Relaxed surfaces of LaLuB2O6 (Pmc21)

Miller indices refer to the conventional cell with roughly a = 5.2 Å, b = 6.3 Å, c = 7.1 Å. A slab's termination, or an adsorbate's site, needn't be the most stable one. Unless it was free, the lattice is the bulk crystal's, which may come from another functional.

A (102) slab (16 B, 8 La, 8 Lu and 48 O atoms), relaxed in r2SCAN with the first 40 atoms held:
80
Lattice="6.3166 0 0 0 12.6334 0 0 0 25.8108" pbc="T T F"
O 3.11 5.102 10.746
O 3.206 11.419 10.746
O 5.4 1.941 10.775
O 0.917 8.257 10.775
La 0.75 3.94 11.139
La 5.567 10.256 11.139
Lu 3.402 0.981 11.435
Lu 2.915 7.298 11.435
B 6.141 1.042 11.526
B 0.176 7.359 11.526
B 3.789 4.271 11.631
B 2.527 10.588 11.631
O 1.135 1.241 11.821
O 5.182 7.557 11.821
O 5.4 0.009 12.076
O 3.11 3.139 12.068
O 4.976 4.613 12.138
O 0.917 6.325 12.076
O 3.206 9.456 12.068
O 1.341 10.929 12.138
O 3.11 0.755 13.673
O 0.917 3.911 13.702
O 3.206 7.072 13.673
O 5.4 10.228 13.702
La 5.567 5.91 14.065
La 0.75 12.227 14.065
Lu 2.915 2.951 14.362
Lu 3.402 9.268 14.362
B 0.176 3.012 14.452
B 6.141 9.329 14.452
B 2.527 6.241 14.557
B 3.789 12.558 14.557
O 5.182 3.211 14.747
O 1.135 9.528 14.747
O 0.917 1.979 15.003
O 3.206 5.109 14.994
O 5.4 8.296 15.003
O 3.11 11.426 14.994
O 4.976 0.266 15.064
O 1.341 6.583 15.064
O 0.917 0.034 7.75
O 5.399 6.351 7.75
O 3.435 3.215 7.959
O 2.881 9.531 7.959
La 5.54 1.902 8.409
B 6.246 5.446 8.36
O 1.28 5.703 8.417
La 0.776 8.219 8.409
B 0.07 11.763 8.36
O 5.036 12.02 8.417
Lu 3.541 5.335 8.626
Lu 2.775 11.652 8.626
B 2.601 2.373 8.667
B 3.715 8.69 8.667
O 1.342 2.705 8.999
O 4.975 9.022 8.999
O 3.183 1.189 9.142
O 5.604 4.428 9.052
O 3.133 7.506 9.142
O 0.713 10.744 9.052
O 3.058 2.751 16.529
O 5.42 5.771 16.476
O 3.259 9.068 16.529
O 0.897 12.088 16.476
La 5.578 1.523 17.104
La 0.739 7.839 17.104
Lu 3.325 4.918 17.236
Lu 2.991 11.235 17.236
B 2.478 1.791 17.417
B 6.102 4.882 17.354
B 3.838 8.107 17.417
B 0.215 11.199 17.354
O 1.107 5.094 17.581
O 5.209 11.411 17.581
O 3.292 0.702 17.656
O 3.025 7.019 17.656
O 5.244 3.937 17.892
O 1.073 10.253 17.892
O 1.289 1.972 17.982
O 5.027 8.289 17.982

A (110) slab (12 B, 6 La, 6 Lu and 36 O atoms), relaxed in r2SCAN with the first 28 atoms held:
60
Lattice="7.0557 0 0 0 8.207 0 0 0 29.621" pbc="T T F"
O 2.585 1.03 12.069
B 4.12 4.746 12.391
O 2.109 6.914 12.483
B 5.757 0.291 12.682
B 2.229 0.021 12.906
O 5.636 1.606 13.105
B 0.592 3.774 13.197
O 6.113 7.49 13.519
O 3.85 4.978 13.735
O 0.322 5.052 13.674
O 1.203 2.861 13.955
O 2.109 0.194 14.276
La 3.526 2.406 14.332
Lu 2.12 6.12 14.655
Lu 5.648 5.745 14.966
La 7.054 1.252 15.289
O 5.636 3.464 15.345
O 4.731 0.797 15.666
O 3.85 6.813 15.947
O 0.322 6.887 15.886
O 2.585 4.375 16.102
B 4.12 8.091 16.424
O 2.109 2.053 16.516
B 5.757 3.637 16.715
B 2.229 3.367 16.939
O 5.636 4.951 17.138
B 0.592 7.12 17.23
O 6.113 2.628 17.552
O 4.736 5.601 8.99
O 2.557 0.99 9.226
B 3.999 4.533 9.372
B 1.25 0.636 9.516
O 4.437 3.222 9.53
O 0.979 7.52 9.733
O 0.423 1.699 9.825
O 2.658 4.779 9.819
La 3.462 7.14 10.134
Lu 2.348 2.735 10.552
Lu 5.787 2.349 10.953
O 5.557 0.106 11.308
La 7.025 6.191 11.319
O 4.798 5.624 11.657
O 0.37 3.626 11.804
O 3.857 3.434 12.049
O 0.329 0.225 17.572
O 3.898 0.032 17.817
O 1.27 6.241 17.964
O 2.03 3.552 18.313
La 3.497 5.674 18.302
Lu 2.259 1.309 18.668
Lu 5.876 0.923 19.069
La 6.99 4.725 19.487
O 3.95 1.959 19.796
O 6.186 7.086 19.802
O 4.506 4.345 19.888
O 0.909 0.437 20.091
B 4.778 3.022 20.105
B 0.471 7.332 20.249
O 6.085 2.668 20.395
O 1.208 6.264 20.631

A (101) slab (12 B, 6 La, 6 Lu and 36 O atoms), relaxed in r2SCAN with the first 24 atoms held:
60
Lattice="6.3166 0 0 0 8.7885 0 0 0 28.0266" pbc="T T F"
La 0.75 2.539 11.704
O 0.917 5.101 11.793
O 5.4 0.533 12.027
B 3.789 3.016 12.057
O 4.976 3.506 12.422
O 3.11 2.094 12.846
O 3.206 6.337 13.05
Lu 3.402 8.637 12.968
B 6.141 8.725 13.034
O 1.135 0.221 13.246
La 5.567 5.371 13.807
O 5.4 7.933 13.897
O 0.917 3.366 14.13
B 2.527 5.848 14.161
O 1.341 6.339 14.525
O 3.206 4.926 14.95
Lu 2.915 2.681 15.072
B 0.176 2.768 15.137
O 3.11 0.38 15.153
O 5.182 3.054 15.349
La 0.75 8.204 15.91
O 0.917 1.977 16
O 5.4 6.198 16.233
B 3.789 8.68 16.264
O 5.449 4.261 7.951
O 5.336 6.734 8.062
B 4.837 5.534 8.285
B 6.299 3.444 8.773
O 1.319 3.464 8.765
Lu 3.444 3.113 8.891
O 3.611 5.32 8.906
O 3.446 0.905 9.016
O 5.565 2.615 9.609
La 5.58 8.417 9.605
B 2.63 0.338 9.957
O 0.967 6.733 10.147
O 1.367 0.76 10.196
Lu 2.888 5.921 10.821
O 3.227 8.155 10.792
O 3.076 3.51 10.986
B 0.211 6.012 11.019
O 5.206 6.28 11.246
O 4.977 0.374 16.646
O 3.112 7.751 17.041
Lu 3.455 5.491 17.167
B 6.153 5.571 17.187
O 3.129 3.275 17.323
O 1.155 5.863 17.391
La 5.604 2.19 17.942
O 5.502 4.759 18.106
O 0.887 0.238 18.39
B 2.6 2.667 18.475
O 3.375 1.68 19.021
O 1.429 3.121 19.033
Lu 3.041 8.28 19.176
O 3.081 6.038 19.259
B 0.224 8.401 19.451
O 5.197 8.455 19.598
La 1.081 5.366 19.748
O 1.101 7.698 20.287

A (111) slab (12 B, 6 La, 6 Lu and 36 O atoms), relaxed in r2SCAN with the first 20 atoms held:
60
Lattice="8.207 0 0 3.3454 8.1269 0 0 0 25.6615" pbc="T T F"
B 7.778 3.438 11.321
O 10.522 5.727 11.331
O 4.638 5.109 11.454
O 6.5 2.967 11.602
O 8.085 6.903 11.824
Lu 5.807 0.824 11.865
B 3.324 5.004 11.881
O 5.893 7.807 12.018
O 8.088 0.626 12.188
O 8.691 3.592 12.282
B 6.807 6.9 12.372
La 2.093 1.884 12.843
O 3.151 4.219 13.011
Lu 5.432 4.041 13.346
B 7.916 0.051 13.437
O 6.574 5.999 13.405
O 4.666 1.869 13.522
O 9.947 7.863 13.745
La 9.146 5.422 13.763
O 4.063 8.071 14.34
O 9.637 4.792 8.159
O 8.106 7.342 8.165
O 3.131 3.201 8.293
B 2.778 4.538 8.313
O 8.38 0.592 8.386
O 6.665 2.117 8.535
Lu 9.115 2.668 8.622
O 3.691 5.481 8.674
B 6.93 7.354 8.75
B 7.116 0.875 8.864
O 2.87 0.414 9.056
La 5.346 3.809 9.372
O 6.422 6.207 9.357
Lu 8.853 6.081 9.711
O 6.627 0.045 9.889
B 3.057 1.405 10.01
O 8.002 3.931 10.056
La 4.223 7.314 10.182
O 1.836 1.942 10.414
O 4.197 1.775 10.645
B 4.483 1.461 14.846
O 9.37 2.974 14.922
O 7.098 3.736 14.912
O 3.199 0.993 15.12
O 4.703 4.934 15.403
Lu 5.794 6.991 15.437
B 8.117 3.036 15.458
O 8.068 6.799 15.625
O 2.423 5.55 15.728
O 5.389 1.633 15.84
B 3.429 4.712 15.997
La 10.407 7.901 16.297
Lu 1.962 1.912 16.643
O 7.98 2.437 16.724
O 3.399 3.64 16.889
O 4.669 8.083 16.941
B 7.977 6.489 16.995
La 5.888 3.678 17.058
O 6.8 5.771 17.282
O 8.913 6.96 17.833

A (001) slab (24 B, 12 La, 12 Lu and 72 O atoms), relaxed in r2SCAN with the first 45 atoms held:
120
Lattice="8.207 0 0 -1.8291 12.0986 0 0 0 29.8721" pbc="T T F"
La 4.285 3.554 12.766
La 0.939 7.587 12.766
La 5.801 11.62 12.766
O 3.223 1.136 13.089
O 1.712 2.958 13.089
O -0.122 5.169 13.089
O 6.574 6.991 13.089
O 4.739 9.202 13.089
O 3.229 11.023 13.089
B 1.945 1.614 13.359
B 6.807 5.646 13.359
B 3.461 9.679 13.359
O 1.032 0.856 13.97
O 5.893 4.889 13.97
O 2.548 8.922 13.97
Lu 4.291 0.155 14.887
O 6.572 0.535 14.876
O 5.085 2.327 14.876
Lu 0.945 4.188 14.887
O 3.227 4.568 14.876
O 1.74 6.36 14.876
Lu 5.807 8.221 14.887
O -0.119 8.6 14.876
O 6.601 10.393 14.876
B 6.399 1.904 14.996
B 3.054 5.937 14.996
B -0.291 9.97 14.996
O 7.408 2.741 15.352
O 4.063 6.774 15.352
O 0.717 10.807 15.352
La 0.577 0.479 16.293
La 5.439 4.511 16.293
La 2.093 8.544 16.293
O 3.149 1.075 16.617
O 1.639 2.896 16.617
O -0.196 5.108 16.617
O 6.5 6.929 16.617
O 4.666 9.141 16.617
O 3.155 10.962 16.617
B 2.917 2.419 16.887
B -0.429 6.452 16.887
B 4.433 10.485 16.887
O 3.83 3.177 17.498
O 0.484 7.21 17.498
O 5.346 11.243 17.498
O -0.405 2.716 7.597
O 6.678 0.605 7.681
B 6.637 1.977 7.689
O 3.145 4.553 7.73
O 1.634 6.382 7.72
O 0.621 12.067 7.685
O 5.402 2.563 7.943
B 2.913 5.904 7.933
Lu 1.011 4.234 7.996
Lu 4.394 0.558 8.135
O 3.853 6.666 8.565
La 0.723 0.488 8.988
La 5.278 4.714 9.224
La 2.305 8.378 9.315
O 3.101 11.071 9.518
O 1.595 2.877 9.593
O -0.163 5.051 9.57
O 6.507 6.818 9.745
O 4.514 9.207 9.789
B 4.396 10.566 9.844
O 3.291 1.253 9.867
B -0.418 6.411 9.868
B 2.901 2.561 9.952
O 5.38 11.358 10.286
O 3.713 3.491 10.436
O 0.566 7.191 10.355
O -0.179 11.537 11.236
O 6.447 3.503 11.266
Lu 5.449 7.926 11.307
O 1.298 9.731 11.28
O -0.243 1.73 11.364
B 6.643 2.134 11.437
Lu 0.511 3.857 11.416
O 4.606 5.754 11.446
O 3.116 7.53 11.398
B -0.017 10.172 11.402
Lu 2.075 11.91 11.418
B 3.295 6.16 11.554
O 5.635 1.307 11.825
O -1.021 9.357 11.815
O 2.27 5.356 11.919
Lu 5.477 7.958 18.318
O 7.934 1.683 18.357
O 6.402 3.436 18.414
O 4.61 5.742 18.385
O 3.177 7.576 18.432
O 1.271 9.695 18.441
O -0.201 11.511 18.358
B -0.029 10.155 18.492
B 6.632 2.085 18.55
Lu 0.505 3.863 18.556
B 3.331 6.207 18.589
Lu 2.102 11.875 18.597
O -1.043 9.323 18.836
O 5.678 1.233 19.025
O 2.322 5.437 19.102
La 4.168 3.411 19.735
La 0.896 7.564 19.804
La 5.82 11.629 19.751
O 1.751 2.921 20.017
O -0.414 5.174 20.037
O 3.202 1.147 20.081
O 6.463 7.068 20.128
O 3.249 10.719 20.065
B 1.903 1.571 20.345
O 4.933 9.117 20.264
B 6.601 5.687 20.39
B 3.582 9.478 20.458
O 0.925 0.789 20.852
O 5.485 5.186 21.058
O 2.874 8.457 21.087
Lu 4.762 7.306 21.448
O 0.254 7.775 22.286
B -0.917 7.813 22.704
O 6.061 7.834 23.05
